Relaxed crystal structures

Cd3TeS2 (Fdd2), relaxed in r2SCAN+rVV10:
{"group": "Fdd2", "cell": {"a": 8.581, "b": 25.753, "c": 12.106}, "sites": [["Cd", "16b", 0.0007, 0.2406, -0.0106], ["Cd", "16b", 0.0183, 0.0783, 0.5], ["Cd", "16b", 0.0181, 0.4186, 0.5059], ["Te", "16b", 0.0016, 0.3296, 0.1223], ["S", "8a", 0, 0, 0.1251], ["S", "8a", 0, 0, 0.6252], ["S", "16b", 0.0011, 0.1641, 0.1227]]}

Hg3SeS2 (Fdd2), relaxed in r2SCAN+rVV10:
{"group": "Fdd2", "cell": {"a": 8.451, "b": 25.361, "c": 11.951}, "sites": [["Hg", "16b", -0.0003, 0.2456, 0], ["Hg", "16b", 0.0071, 0.0815, 0.5052], ["Hg", "16b", 0.0074, 0.4177, 0.5054], ["Se", "16b", 0.0002, 0.3315, 0.1281], ["S", "8a", 0, 0, 0.1289], ["S", "8a", 0, 0, 0.6298], ["S", "16b", -0.0001, 0.1653, 0.1282]]}

Zn3SeS2 (Fdd2), relaxed in r2SCAN+rVV10:
{"group": "Fdd2", "cell": {"a": 7.719, "b": 23.163, "c": 10.91}, "sites": [["Zn", "16b", 0.0004, 0.2461, 0], ["Zn", "16b", 0.0082, 0.081, 0.5045], ["Zn", "16b", 0.0079, 0.4173, 0.5074], ["Se", "16b", 0.0004, 0.3319, 0.1287], ["S", "8a", 0, 0, 0.1294], ["S", "8a", 0, 0, 0.6295], ["S", "16b", 0.0005, 0.1658, 0.1287]]}

Hg3TeS2 (Fdd2), relaxed in r2SCAN+rVV10:
{"group": "Fdd2", "cell": {"a": 8.62, "b": 25.919, "c": 12.183}, "sites": [["Hg", "16b", -0.0008, 0.2404, 0], ["Hg", "16b", 0.0189, 0.0784, 0.5104], ["Hg", "16b", 0.0152, 0.4194, 0.5112], ["Te", "16b", -0.0015, 0.3296, 0.1308], ["S", "8a", 0, 0, 0.1331], ["S", "8a", 0, 0, 0.6351], ["S", "16b", 0.0006, 0.1634, 0.1309]]}

Zn3TeS2 (Fdd2), relaxed in r2SCAN+rVV10:
{"group": "Fdd2", "cell": {"a": 7.929, "b": 23.785, "c": 11.188}, "sites": [["Zn", "16b", 0.001, 0.2408, -0.0112], ["Zn", "16b", 0.0209, 0.0773, 0.4994], ["Zn", "16b", 0.0187, 0.4183, 0.5064], ["Te", "16b", 0.0003, 0.33, 0.1225], ["S", "8a", 0, 0, 0.1242], ["S", "8a", 0, 0, 0.6246], ["S", "16b", 0.0011, 0.1645, 0.1225]]}
